Relaxed structures from a DFT study of the Σ67 (337)[1-10] symmetric tilt grain boundary in diamond-cubic Si

They can include metastable forms and reference structures, such as a clean host or a free molecule. Learned potentials proposed many of the starting structures, and made any amorphous part.

One form of the boundary (Si184), relaxed in r2SCAN:
184
Lattice="7.6993 0 0 -1.9248 15.7554 0 0 0 31.4045" pbc="T T T"
Si 0.001 6.339 0.523
Si 3.864 6.319 0.505
Si 0.002 8.707 0.53
Si 3.86 8.68 0.526
Si 5.786 15.014 1.141
Si 1.928 15.033 1.204
Si 5.798 12.676 1.379
Si 1.919 12.701 1.526
Si 1.938 5.623 1.643
Si 5.777 5.615 1.651
Si 5.759 3.255 1.819
Si 1.96 3.275 1.923
Si 3.887 12.005 2.6
Si 3.867 9.647 2.687
Si -0.002 9.652 2.701
Si -0.019 12.01 2.687
Si -0.005 2.507 2.934
Si 3.874 2.535 3.082
Si 0.013 0.186 3.324
Si 3.853 0.206 3.382
Si 1.937 6.596 3.766
Si 5.775 6.567 3.785
Si 1.935 8.968 3.84
Si 5.778 8.949 3.858
Si -0.008 15.28 4.599
Si 3.873 15.303 4.571
Si 0.019 5.781 4.808
Si 3.843 5.786 4.844
Si 3.884 12.957 4.771
Si -0.004 12.946 4.922
Si 0.012 3.438 5.035
Si 3.845 3.482 5.226
Si 1.959 9.922 6.029
Si 5.757 9.924 6.045
Si 2.013 12.293 6.057
Si 5.715 12.302 6.103
Si 1.864 2.768 6.332
Si 5.84 2.866 6.31
Si 5.804 0.564 6.736
Si 1.904 0.426 6.81
Si 0.014 6.845 6.837
Si 3.857 6.673 6.945
Si 3.854 9.019 7.064
Si 0.011 9.151 7.06
Si 1.991 15.621 8.007
Si 1.869 6.14 8.058
Si 5.851 6.154 8.056
Si 5.713 15.666 8.117
Si 2.606 13.281 8.23
Si 1.226 3.909 8.277
Si 6.494 3.929 8.285
Si 5.102 13.305 8.267
Si 3.849 8.93 9.386
Si 0.006 9.049 9.412
Si 1.905 7.679 9.814
Si 5.8 7.691 9.81
Si 3.87 1.268 9.982
Si 1.933 2.652 10.098
Si 5.768 2.684 10.102
Si -0.019 1.272 10.234
Si 2.029 12.233 10.361
Si 5.671 12.234 10.384
Si 0 10.987 10.732
Si 3.849 10.773 10.763
Si 2.608 4.207 11.771
Si 5.077 4.225 11.77
Si 1.968 6.517 11.832
Si 5.717 6.529 11.827
Si 2.614 13.718 12.131
Si 3.904 0.258 12.203
Si 5.076 13.685 12.182
Si 7.645 0.204 12.339
Si -0.008 9.739 12.846
Si -0.007 7.28 12.886
Si 3.843 9.735 12.926
Si 3.841 7.362 12.964
Si 1.949 0.862 13.469
Si 5.747 0.999 13.52
Si 1.987 3.227 13.819
Si 5.705 3.319 13.843
Si 1.906 10.401 14.06
Si 5.778 10.383 14.079
Si 1.962 12.757 14.214
Si 5.703 12.732 14.272
Si 0.005 4.025 14.884
Si 3.835 3.977 15.086
Si 0.002 6.382 15.062
Si 3.836 6.352 15.101
Si 0.002 13.451 15.346
Si 3.812 13.416 15.502
Si 1.935 0.022 15.68
Si 5.749 0.017 15.683
Si 5.772 7.048 16.233
Si 1.915 7.076 16.229
Si 1.911 9.436 16.207
Si 5.774 9.416 16.225
Si -0.012 0.741 16.843
Si 3.846 0.723 16.906
Si -0.023 3.08 17.082
Si 3.855 3.054 17.228
Si 3.837 10.132 17.346
Si -0.002 10.14 17.353
Si 0.016 12.501 17.521
Si 3.814 12.48 17.625
Si 1.888 3.751 18.302
Si 5.793 3.746 18.389
Si 1.908 6.108 18.389
Si 5.776 6.103 18.404
Si 5.779 13.249 18.636
Si 1.901 13.221 18.784
Si 5.762 15.569 19.026
Si 1.922 15.549 19.085
Si 3.839 6.788 19.542
Si -0.001 9.188 19.487
Si 3.837 9.159 19.469
Si -0.004 6.806 19.56
Si 1.901 0.453 20.273
Si 5.783 0.476 20.301
Si 1.891 2.799 20.473
Si 1.931 9.97 20.547
Si 5.755 9.974 20.511
Si 5.778 2.81 20.624
Si 5.762 12.318 20.737
Si 1.93 12.273 20.929
Si 0.018 5.831 21.747
Si 3.816 5.833 21.731
Si 0.059 3.453 21.806
Si 3.762 3.463 21.759
Si -0.066 12.889 22.012
Si 3.91 12.987 22.034
Si -0.029 15.191 22.438
Si 5.761 8.91 22.539
Si 3.87 15.329 22.513
Si 1.918 9.083 22.647
Si 5.763 6.604 22.763
Si 1.921 6.737 22.766
Si 3.783 0.134 23.709
Si 0.062 0.089 23.819
Si -0.077 9.602 23.758
Si 3.906 9.615 23.761
Si 3.168 2.475 23.932
Si 0.672 2.45 23.97
Si -0.72 11.826 23.987
Si 4.549 11.846 23.979
Si 5.768 6.706 25.114
Si 1.925 6.826 25.088
Si -0.025 8.064 25.512
Si 3.87 8.076 25.516
Si 1.904 14.487 25.685
Si 0.007 13.071 25.804
Si 3.841 13.104 25.801
Si 5.794 14.484 25.936
Si 0.103 3.521 26.087
Si 3.746 3.522 26.063
Si 5.774 4.769 26.434
Si 1.926 4.983 26.465
Si 0.057 9.226 27.529
Si 3.807 9.239 27.535
Si 0.698 11.53 27.472
Si 3.167 11.549 27.474
Si 3.16 2.038 27.833
Si 0.698 2.071 27.884
Si 1.87 15.498 27.905
Si -1.871 15.551 28.041
Si 5.782 6.016 28.549
Si 1.932 6.02 28.628
Si 5.781 8.476 28.588
Si 1.933 8.394 28.666
Si 0.028 14.757 29.222
Si 3.826 14.893 29.171
Si 0.07 12.437 29.545
Si 3.787 12.529 29.521
Si -0.003 5.372 29.781
Si 3.868 5.355 29.762
Si 3.812 2.998 29.916
Si 0.071 3.023 29.974
Si 5.769 11.73 30.586
Si 1.939 9.403 30.803
Si 5.772 9.374 30.764
Si 1.94 11.779 30.788
Si 5.773 2.305 31.049
Si 1.962 2.339 31.204
Si 0.025 15.738 31.386
Si 3.84 15.733 31.382

One form of the boundary (Si184), relaxed in r2SCAN:
184
Lattice="7.6993 0 0 1.9248 15.7554 0 0 0 31.3598" pbc="T T T"
Si 0.968 1.234 0.072
Si 4.808 1.229 0.075
Si 2.891 7.573 0.666
Si 6.733 7.588 0.683
Si 2.888 9.93 0.708
Si 6.735 9.945 0.706
Si 2.885 0.525 1.218
Si 6.741 0.518 1.202
Si 4.798 13.913 1.466
Si 8.677 13.909 1.455
Si 0.968 6.883 1.839
Si 4.807 6.861 1.847
Si 4.798 4.546 2.094
Si 0.977 4.576 2.077
Si 2.887 13.151 2.627
Si 6.739 13.174 2.565
Si 2.888 10.802 2.933
Si 6.738 10.829 2.919
Si 2.864 1.6 3.292
Si 6.761 1.58 3.276
Si 2.871 3.947 3.314
Si 6.754 3.918 3.268
Si 0.963 7.705 4.05
Si 4.814 7.7 4.051
Si 4.828 10.05 4.074
Si 8.648 10.053 4.076
Si 4.813 0.932 4.342
Si 0.963 0.804 4.376
Si 6.737 14.388 4.522
Si 2.886 14.218 4.694
Si 6.74 7.08 5.31
Si 2.887 7.172 5.355
Si 6.741 4.707 5.543
Si 2.884 4.768 5.583
Si 4.897 14.071 5.901
Si 8.576 14.076 5.904
Si 4.885 10.139 6.452
Si 8.59 10.142 6.454
Si 0.965 1.528 6.58
Si 4.81 1.545 6.594
Si 0.964 3.911 6.697
Si 4.812 3.923 6.694
Si 6.738 8.764 7.06
Si 2.888 8.959 7.098
Si 2.89 0.322 7.206
Si 6.736 0.328 7.209
Si 5.482 12.266 7.3
Si 7.991 12.268 7.301
Si 0.961 4.6 8.984
Si 4.815 4.578 8.984
Si 1.62 12.87 9.154
Si 4.154 12.869 9.152
Si 4.737 15.175 9.344
Si 8.737 15.177 9.346
Si 2.89 8.298 9.459
Si 6.736 8.288 9.464
Si 2.894 5.861 9.654
Si 6.732 5.856 9.674
Si 4.811 0.136 10.345
Si 0.963 0.311 10.42
Si 4.81 2.582 10.498
Si 0.964 2.685 10.554
Si 4.804 9.167 10.656
Si 8.671 9.163 10.656
Si 4.745 11.59 11.04
Si 8.73 11.589 11.042
Si 2.908 3.067 11.798
Si 6.716 3.063 11.791
Si 2.901 5.378 11.96
Si 6.724 5.371 11.972
Si 6.737 12.38 12.122
Si 2.889 12.345 12.314
Si 2.889 14.788 12.436
Si 6.736 14.779 12.418
Si 8.663 8.438 12.969
Si 4.81 8.454 12.972
Si 0.964 6.094 13.065
Si 4.811 6.118 13.079
Si 4.816 15.427 13.615
Si 8.659 15.42 13.611
Si 2.892 2.015 13.869
Si 6.734 2.008 13.853
Si 2.885 9.146 14.174
Si 6.738 9.154 14.152
Si 6.737 11.502 14.36
Si 2.886 11.485 14.491
Si 0.954 2.758 14.984
Si 4.822 2.754 14.993
Si 0.961 5.112 15.218
Si 4.815 5.109 15.22
Si 4.836 12.18 15.615
Si 8.636 12.177 15.612
Si 4.816 14.526 15.755
Si 8.656 14.521 15.751
Si 6.733 8.182 16.346
Si 2.889 5.81 16.386
Si 6.736 5.825 16.388
Si 2.891 8.168 16.363
Si 2.883 15.237 16.881
Si 6.739 15.231 16.898
Si 0.947 1.847 17.135
Si 4.826 1.843 17.146
Si 4.817 8.895 17.527
Si 8.657 8.873 17.519
Si 4.826 11.21 17.774
Si 8.647 11.179 17.757
Si 2.885 2.582 18.245
Si 6.738 2.604 18.307
Si 2.886 4.926 18.599
Si 6.737 4.954 18.613
Si 2.871 11.838 18.948
Si 6.753 11.809 18.994
Si 2.863 14.175 18.956
Si 6.761 14.156 18.972
Si 4.81 8.056 19.731
Si 8.661 8.051 19.73
Si 0.977 5.702 19.756
Si 4.796 5.706 19.754
Si 4.811 14.823 20.022
Si 8.661 14.951 20.056
Si 2.887 1.367 20.202
Si 6.738 1.537 20.374
Si 6.737 8.583 21.035
Si 2.884 8.676 20.99
Si 2.883 11.048 21.223
Si 6.74 10.988 21.262
Si 1.048 1.679 21.584
Si 4.727 1.685 21.581
Si 1.034 5.614 22.134
Si 4.739 5.616 22.132
Si 4.814 14.21 22.274
Si 8.659 14.227 22.26
Si 4.812 11.833 22.374
Si 8.66 11.844 22.377
Si 2.886 6.991 22.74
Si 6.736 6.796 22.777
Si 2.889 15.427 22.889
Si 6.734 15.434 22.886
Si 1.633 3.487 22.981
Si 4.142 3.489 22.98
Si 4.809 11.177 24.664
Si 8.663 11.155 24.664
Si 5.47 2.886 24.832
Si 8.005 2.886 24.834
Si 0.887 0.579 25.025
Si 4.887 0.58 25.024
Si 2.889 7.467 25.144
Si 6.734 7.457 25.139
Si 6.731 9.895 25.334
Si 2.892 9.899 25.354
Si 4.813 15.619 26.025
Si 8.661 15.444 26.1
Si 8.66 13.071 26.234
Si 4.814 13.173 26.178
Si 0.953 6.593 26.335
Si 4.821 6.588 26.336
Si 0.894 4.167 26.722
Si 4.879 4.165 26.72
Si 2.908 12.692 27.471
Si 6.716 12.688 27.478
Si 6.724 10.377 27.64
Si 2.9 10.384 27.652
Si 2.887 3.375 27.802
Si 6.735 3.41 27.994
Si 2.888 0.977 28.098
Si 6.735 0.968 28.116
Si 0.961 7.317 28.649
Si 4.814 7.301 28.652
Si 8.66 9.661 28.745
Si 4.813 9.638 28.758
Si 0.965 0.335 29.291
Si 4.808 0.328 29.295
Si 2.89 13.748 29.533
Si 6.733 13.74 29.549
Si 2.886 6.602 29.832
Si 6.739 6.609 29.854
Si 2.887 4.254 30.04
Si 6.738 4.271 30.171
Si 4.802 13.002 30.673
Si 8.67 12.997 30.664
Si 4.809 10.647 30.9
Si 8.663 10.643 30.898
Si 0.988 3.579 31.292
Si 4.788 3.576 31.294

One form of the boundary (Si184), relaxed in r2SCAN:
184
Lattice="7.6993 0 0 -1.9248 15.7554 0 0 0 31.3258" pbc="T T T"
Si 2.912 0.355 0.027
Si 6.713 0.365 0.154
Si 0.931 6.684 0.605
Si 4.845 6.706 0.595
Si 0.93 9.049 0.75
Si 4.844 9.072 0.739
Si -0.939 15.39 1.191
Si 2.862 15.4 1.318
Si 2.896 5.986 1.648
Si -0.954 13.062 1.568
Si 2.879 13.062 1.584
Si 6.729 5.99 1.801
Si 2.896 3.637 1.936
Si 6.732 3.634 1.953
Si 0.958 12.361 2.79
Si 4.816 12.397 2.784
Si 0.945 10.003 2.91
Si 4.832 10.042 2.897
Si 0.967 2.914 3.1
Si 4.812 2.896 3.127
Si 0.976 0.567 3.309
Si 4.794 0.571 3.495
Si 2.915 6.952 3.745
Si 6.715 6.96 3.957
Si 2.903 9.351 4.046
Si -0.975 9.326 4.079
Si 0.88 15.63 4.604
Si 4.885 15.671 4.595
Si 4.752 6.123 4.928
Si 1.026 6.221 4.878
Si 0.936 13.306 5
Si 4.835 13.339 5.001
Si 0.98 3.912 5.228
Si 4.808 3.772 5.298
Si -0.965 10.194 6.294
Si 2.896 10.401 6.259
Si -0.97 12.6 6.278
Si 2.889 12.784 6.271
Si 2.835 3.115 6.457
Si 6.799 3.227 6.498
Si 2.174 0.852 6.643
Si 7.416 0.913 6.657
Si 1.672 7.222 6.847
Si 4.099 7.203 6.852
Si 1.027 9.437 7.317
Si 4.755 9.418 7.318
Si 2.857 4.26 8.504
Si 6.746 4.529 8.504
Si 4.69 5.713 8.504
Si 1.06 5.75 8.504
Si -0.979 13.697 8.504
Si 2.88 13.969 8.504
Si 0.834 15.25 8.504
Si 4.915 15.272 8.504
Si 1.027 9.437 9.691
Si 4.755 9.418 9.69
Si 1.672 7.222 10.161
Si 4.099 7.203 10.156
Si 2.174 0.852 10.365
Si 7.416 0.913 10.351
Si 6.799 3.227 10.51
Si 2.835 3.115 10.551
Si -0.965 10.194 10.714
Si 2.896 10.401 10.749
Si -0.97 12.6 10.73
Si 2.889 12.784 10.737
Si 4.808 3.772 11.709
Si 0.98 3.912 11.78
Si 0.936 13.306 12.007
Si 4.835 13.339 12.006
Si 4.752 6.123 12.08
Si 1.026 6.221 12.13
Si 0.88 15.63 12.404
Si 4.885 15.671 12.412
Si -0.975 9.326 12.929
Si 2.903 9.351 12.962
Si 6.715 6.96 13.051
Si 2.915 6.952 13.263
Si 4.794 0.571 13.512
Si 0.976 0.567 13.699
Si 0.967 2.914 13.908
Si 4.812 2.896 13.88
Si 0.945 10.003 14.097
Si 4.832 10.042 14.111
Si 0.958 12.361 14.217
Si 4.816 12.397 14.223
Si 2.896 3.637 15.071
Si 6.732 3.634 15.054
Si 6.729 5.99 15.207
Si 2.896 5.986 15.36
Si -0.954 13.062 15.44
Si 2.879 13.062 15.424
Si 2.862 15.4 15.69
Si -0.939 15.39 15.817
Si 0.93 9.049 16.258
Si 4.844 9.072 16.268
Si 0.931 6.684 16.402
Si 4.845 6.706 16.412
Si 6.713 0.365 16.854
Si 2.912 0.355 16.981
Si 2.896 2.693 17.247
Si 6.729 2.693 17.23
Si 2.879 9.77 17.311
Si -0.954 9.766 17.464
Si -0.957 12.121 17.616
Si 2.879 12.118 17.599
Si 0.959 3.358 18.447
Si 4.816 3.394 18.453
Si 0.943 5.713 18.56
Si 4.83 5.752 18.573
Si 4.808 12.842 18.763
Si 0.963 12.859 18.79
Si 4.799 15.188 18.971
Si 0.981 15.184 19.158
Si 2.859 8.803 19.407
Si -0.941 8.795 19.62
Si 2.872 6.404 19.708
Si 6.749 6.429 19.742
Si 0.89 0.084 20.258
Si 4.894 0.125 20.267
Si 4.748 9.534 20.541
Si 1.023 9.632 20.591
Si 0.94 2.417 20.664
Si 4.838 2.45 20.663
Si 4.795 11.844 20.891
Si 0.966 11.983 20.961
Si 2.885 2.971 21.934
Si 6.745 3.156 21.941
Si 2.878 5.355 21.922
Si 6.739 5.561 21.957
Si 2.94 12.641 22.119
Si -1.025 12.529 22.16
Si -1.641 14.842 22.32
Si 3.601 14.903 22.306
Si 4.103 8.534 22.51
Si 1.675 8.552 22.515
Si 1.02 6.337 22.981
Si 4.747 6.318 22.98
Si 0.86 0.483 24.167
Si 4.94 0.505 24.167
Si 2.894 1.787 24.167
Si 6.753 2.058 24.167
Si 1.084 10.042 24.167
Si 4.714 10.005 24.167
Si -0.972 11.226 24.167
Si 2.917 11.496 24.167
Si 1.02 6.337 25.352
Si 4.747 6.318 25.353
Si 4.103 8.534 25.823
Si 1.675 8.552 25.819
Si -1.641 14.842 26.014
Si 3.601 14.903 26.028
Si -1.025 12.529 26.173
Si 2.94 12.641 26.214
Si 2.885 2.971 26.4
Si 6.745 3.156 26.392
Si 2.878 5.355 26.412
Si 6.739 5.561 26.377
Si 4.795 11.844 27.443
Si 0.966 11.983 27.372
Si 0.94 2.417 27.669
Si 4.838 2.45 27.67
Si 1.023 9.632 27.743
Si 4.748 9.534 27.793
Si 0.89 0.084 28.075
Si 4.894 0.125 28.067
Si 2.872 6.404 28.625
Si 6.749 6.429 28.592
Si -0.941 8.795 28.714
Si 2.859 8.803 28.926
Si 0.981 15.184 29.175
Si 4.799 15.188 29.362
Si 0.963 12.859 29.543
Si 4.808 12.842 29.571
Si 0.943 5.713 29.774
Si 4.83 5.752 29.76
Si 0.959 3.358 29.886
Si 4.816 3.394 29.88
Si -0.957 12.121 30.717
Si 2.879 12.118 30.734
Si -0.954 9.766 30.869
Si 2.879 9.77 31.022
Si 2.896 2.693 31.086
Si 6.729 2.693 31.103

The cleaved cell (Si184), relaxed in r2SCAN with forces of up to 0.11 eV/Å left:
184
Lattice="7.6993 0 0 -1.9248 15.7554 0 0 0 44.4045" pbc="T T F"
Si 2.688 14.607 6.825
Si 1.913 7.857 7.323
Si 5.826 7.865 7.321
Si 2.032 2.438 7.366
Si 4.907 14.705 7.423
Si 3.869 9.018 7.64
Si 0.025 9.148 7.776
Si 3.822 0.885 7.897
Si 0.051 1.138 8.021
Si 5.688 2.199 8.232
Si 2.077 12.693 8.199
Si 3.872 11.179 8.337
Si 5.725 12.627 8.252
Si 0.069 11.385 8.375
Si 2.558 4.057 9.227
Si 5.04 4.186 9.347
Si 1.977 6.452 9.264
Si 5.727 6.534 9.294
Si 3.907 0.283 10.22
Si 2.61 13.78 10.183
Si 5.045 13.817 10.176
Si 7.629 0.331 10.271
Si 0.018 7.202 10.432
Si 0.006 9.715 10.423
Si 3.846 9.752 10.433
Si 3.827 7.313 10.477
Si 1.945 0.94 11.346
Si 5.741 1.08 11.436
Si 1.978 3.3 11.429
Si 5.694 3.397 11.523
Si 1.923 10.346 11.679
Si 5.773 10.348 11.673
Si 1.942 12.676 12.1
Si 5.717 12.683 12.115
Si 0.01 4.057 12.545
Si 3.806 4.042 12.727
Si 0.012 6.404 12.674
Si 3.836 6.4 12.696
Si -0.003 13.435 13.167
Si 3.814 13.379 13.324
Si 1.924 0.013 13.498
Si 3.832 15.752 13.522
Si 1.922 7.081 13.869
Si 5.777 7.06 13.856
Si 1.921 9.427 13.859
Si 5.778 9.422 13.859
Si -0.009 0.743 14.64
Si 3.841 0.728 14.683
Si -0.023 3.09 14.762
Si 3.85 3.074 14.881
Si 0.002 10.138 15.01
Si 3.845 10.127 15.015
Si 0.012 12.484 15.307
Si 3.822 12.458 15.424
Si 1.892 3.759 15.981
Si 1.913 6.116 16.043
Si 5.778 6.116 16.047
Si 5.787 3.76 16.056
Si 5.783 13.246 16.4
Si 1.902 13.216 16.543
Si 1.918 15.547 16.844
Si 5.765 15.564 16.797
Si 3.844 9.153 17.143
Si -0.002 6.805 17.22
Si 3.845 6.787 17.207
Si 0.003 9.184 17.152
Si 1.903 0.457 18.018
Si 5.78 0.479 18.037
Si 1.896 2.805 18.166
Si 1.935 9.958 18.227
Si 5.763 9.964 18.196
Si 5.776 2.819 18.31
Si 5.771 12.304 18.477
Si 1.936 12.256 18.669
Si 0.018 5.833 19.419
Si 3.821 5.835 19.408
Si 0.059 3.459 19.491
Si 3.766 3.468 19.455
Si -0.056 12.883 19.737
Si 3.914 12.982 19.751
Si 5.766 8.893 20.227
Si -0.023 15.188 20.165
Si 3.871 15.329 20.233
Si 1.92 9.065 20.331
Si 5.767 6.589 20.454
Si 1.922 6.721 20.455
Si 3.789 0.142 21.417
Si -0.07 9.583 21.449
Si 3.906 9.598 21.444
Si 0.062 0.092 21.524
Si 3.172 2.485 21.641
Si 0.672 2.459 21.675
Si -0.721 11.803 21.688
Si 4.553 11.825 21.676
Si 5.768 6.688 22.813
Si 1.926 6.809 22.785
Si -0.025 8.044 23.205
Si 3.87 8.059 23.201
Si 1.904 14.476 23.363
Si 0.006 13.063 23.483
Si 3.841 13.094 23.475
Si 5.793 14.474 23.613
Si 0.105 3.527 23.809
Si 3.748 3.528 23.789
Si 5.774 4.769 24.17
Si 1.928 4.986 24.196
Si 0.701 11.503 25.119
Si 3.159 11.52 25.112
Si 0.055 9.201 25.231
Si 3.809 9.214 25.227
Si 3.169 2.044 25.563
Si 0.704 2.076 25.606
Si 1.874 15.498 25.568
Si -1.866 15.556 25.696
Si 5.78 6.005 26.307
Si 5.776 8.455 26.299
Si 1.932 6.009 26.38
Si 1.938 8.377 26.372
Si 3.835 14.893 26.8
Si 0.025 14.744 26.856
Si 3.792 12.518 27.127
Si 0.072 12.42 27.174
Si 3.863 5.353 27.54
Si 0 5.367 27.552
Si 0.076 3.023 27.709
Si 3.819 3.001 27.664
Si 5.762 11.702 28.164
Si 1.955 11.762 28.386
Si 1.944 9.391 28.508
Si 5.765 9.357 28.477
Si 5.785 2.32 28.802
Si 1.962 2.351 28.951
Si 0.023 15.736 28.998
Si 3.846 15.734 28.996
Si 0.004 8.684 29.64
Si 0.004 6.334 29.716
Si 3.859 6.313 29.713
Si 3.852 8.656 29.66
Si 5.787 14.998 30.12
Si 1.932 15.013 30.163
Si 5.773 12.642 30.327
Si 1.927 12.673 30.498
Si 1.931 5.661 30.901
Si 5.78 5.654 30.895
Si 5.787 3.298 30.999
Si 1.976 3.316 31.092
Si -0.033 11.916 31.534
Si 3.881 11.922 31.541
Si -0.019 9.587 31.821
Si 3.839 9.586 31.845
Si 0.025 2.574 32.134
Si 3.894 2.584 32.24
Si 0.04 0.236 32.26
Si 3.88 0.244 32.279
Si 5.738 6.541 33.099
Si 1.903 6.551 33.112
Si 1.888 8.965 33.073
Si 5.772 8.955 33.063
Si 0.043 15.242 33.396
Si 3.882 15.275 33.375
Si -0.033 12.918 33.621
Si 3.927 12.961 33.607
Si -0.04 5.758 34.223
Si 3.825 5.762 34.263
Si -0.02 3.342 34.369
Si 3.863 3.36 34.497
Si 1.956 12.509 34.819
Si 5.782 12.56 34.977
Si 5.66 10.125 35.248
Si 2.062 10.105 35.295
Si 1.908 2.486 35.571
Si 5.811 2.549 35.618
Si 1.742 0.059 35.701
Si 5.842 0.111 35.665
Si 0.006 9.196 35.755
Si 1.883 14.736 35.859
Si 0.098 6.918 36.333
Si 3.818 6.87 36.352
Si 3.885 9.285 36.601
Si 5.705 14.506 36.626
Si 5.841 5.865 36.937
Si 1.06 4.077 37.048
Si 6.477 3.771 37.544
Si 1.929 6.117 37.58

The cleaved cell (Si184, net moment 1.5 μB), relaxed in r2SCAN with forces of up to 0.14 eV/Å left:
184
Lattice="7.6993 0 0 -1.9248 15.7554 0 0 0 44.4045" pbc="T T F"
Si 5.772 6.742 6.965
Si 2.638 4.253 7.245
Si 3.831 0.414 7.702
Si 4.885 4.787 7.723
Si 5.088 13.727 7.749
Si 2.109 6.367 7.825
Si 3.943 9.902 8.086
Si 2.813 14.151 8.241
Si 4 7.572 8.325
Si 7.587 0.046 8.447
Si -0.029 7.177 8.374
Si 0.068 9.448 8.937
Si 5.635 1.103 9.049
Si 1.967 0.906 9.104
Si 1.97 3.269 9.298
Si 5.747 3.399 9.364
Si 2.106 10.38 9.493
Si 5.731 10.393 9.557
Si 1.908 12.714 9.803
Si 5.752 12.75 9.819
Si 0.026 4.029 10.444
Si 3.791 6.422 10.496
Si 3.819 4.047 10.567
Si -0.034 6.371 10.612
Si 0.002 13.483 10.942
Si 3.837 13.453 11.015
Si 5.795 0.067 11.228
Si 1.961 0.049 11.3
Si 1.903 7.105 11.716
Si 5.716 7.073 11.721
Si 5.758 9.442 11.739
Si 1.888 9.455 11.712
Si 0.01 0.759 12.43
Si 3.888 0.758 12.464
Si -0.004 3.092 12.638
Si 3.881 3.099 12.725
Si -0.02 10.168 12.863
Si 3.818 10.168 12.857
Si -0.004 12.521 13.089
Si 3.788 12.516 13.153
Si 1.915 3.78 13.817
Si 5.802 3.779 13.913
Si 1.911 6.139 13.885
Si 5.763 6.131 13.905
Si 5.754 13.272 14.172
Si 1.887 13.25 14.323
Si 1.928 15.575 14.633
Si 5.757 15.584 14.591
Si -0.001 9.214 14.999
Si 3.832 9.184 14.984
Si -0.008 6.834 15.054
Si 3.835 6.815 15.053
Si 1.905 0.48 15.806
Si 5.78 0.5 15.847
Si 1.901 2.826 15.991
Si 5.753 9.996 16.024
Si 5.776 2.836 16.149
Si 1.929 9.992 16.064
Si 5.747 12.337 16.264
Si 1.928 12.294 16.46
Si 0.011 5.858 17.249
Si 3.811 5.856 17.244
Si 0.061 3.481 17.315
Si 3.765 3.487 17.285
Si -0.072 12.915 17.523
Si 3.901 13.011 17.559
Si -0.024 15.216 17.961
Si 3.867 15.353 18.044
Si 5.751 8.921 18.052
Si 1.916 9.094 18.162
Si 5.759 6.617 18.279
Si 1.914 6.75 18.282
Si 3.785 0.163 19.227
Si 0.062 0.116 19.332
Si -0.081 9.615 19.264
Si 3.899 9.628 19.276
Si 0.671 2.481 19.491
Si 3.168 2.505 19.46
Si -0.727 11.839 19.486
Si 4.544 11.857 19.488
Si 5.761 6.719 20.634
Si 1.918 6.84 20.608
Si -0.032 8.077 21.02
Si 3.863 8.088 21.03
Si 1.901 14.501 21.179
Si 0.005 13.088 21.293
Si 3.84 13.122 21.297
Si 5.793 14.5 21.43
Si 0.098 3.551 21.616
Si 3.742 3.553 21.598
Si 5.769 4.793 21.978
Si 1.92 5.01 22.009
Si 0.699 11.535 22.94
Si 0.053 9.236 23.041
Si 3.163 11.555 22.95
Si 3.806 9.247 23.053
Si 0.693 2.098 23.409
Si 3.157 2.064 23.361
Si 1.866 15.519 23.387
Si -1.875 15.577 23.521
Si 5.779 6.036 24.107
Si 5.78 8.489 24.111
Si 1.927 6.039 24.188
Si 1.928 8.409 24.189
Si 3.823 14.913 24.63
Si 0.02 14.77 24.683
Si 0.061 12.447 24.998
Si 3.784 12.544 24.982
Si 3.864 5.381 25.335
Si 3.809 3.027 25.449
Si -0.008 5.398 25.355
Si 0.064 3.05 25.505
Si 5.766 11.732 26.021
Si 1.931 11.789 26.229
Si 1.932 9.414 26.327
Si 5.769 9.382 26.291
Si 5.768 2.337 26.58
Si 1.955 2.372 26.732
Si 1.942 0.011 26.827
Si 5.76 0.004 26.827
Si 3.858 6.332 27.508
Si -0.006 6.355 27.524
Si -0.002 8.717 27.472
Si 3.853 8.684 27.461
Si 5.78 15.037 27.963
Si 1.921 15.053 28.015
Si 5.797 12.69 28.192
Si 1.907 12.718 28.346
Si 5.771 5.647 28.686
Si 1.93 5.654 28.675
Si 5.755 3.288 28.77
Si 1.95 3.304 28.87
Si 3.879 11.983 29.354
Si -0.026 11.997 29.476
Si 3.86 9.646 29.62
Si -0.007 9.652 29.65
Si -0.012 2.569 29.901
Si 3.866 2.592 30.034
Si 0.008 0.221 30.128
Si 3.85 0.24 30.165
Si 1.935 6.617 30.833
Si 5.767 8.949 30.82
Si 1.935 8.973 30.803
Si 5.768 6.585 30.86
Si 0 15.265 31.313
Si 3.858 15.269 31.283
Si 3.867 12.918 31.48
Si -0.01 12.93 31.66
Si 0.013 3.526 32.022
Si 0.018 5.887 31.967
Si 3.832 5.884 32.006
Si 3.841 3.549 32.211
Si 1.998 12.258 32.741
Si 5.706 12.253 32.771
Si 1.956 9.886 33.008
Si 5.734 9.876 33.022
Si 5.842 2.886 33.25
Si 1.86 2.793 33.272
Si 5.789 0.567 33.383
Si 1.934 0.435 33.461
Si 0.003 6.842 34.129
Si 3.818 6.669 34.224
Si 3.842 9.109 34.241
Si -0.003 9.238 34.165
Si 1.986 15.595 34.619
Si 5.739 15.606 34.613
Si 2.612 13.303 34.798
Si 5.055 13.347 34.79
Si 5.836 6.019 35.314
Si 1.271 3.698 35.379
Si 6.42 3.684 35.396
Si 1.828 6.045 35.37
Si 0.086 10.733 36.204
Si 3.933 1.482 36.319
Si 0.014 1.418 36.383
Si 3.77 10.547 36.351
Si 5.719 11.791 36.377
Si 1.992 12.008 36.655
Si 0.068 8.568 36.907
Si 3.789 8.387 36.967
Si 1.975 2.391 37.222
Si 5.827 7.364 37.214
Si 5.805 2.427 37.325
Si 1.866 7.197 37.439
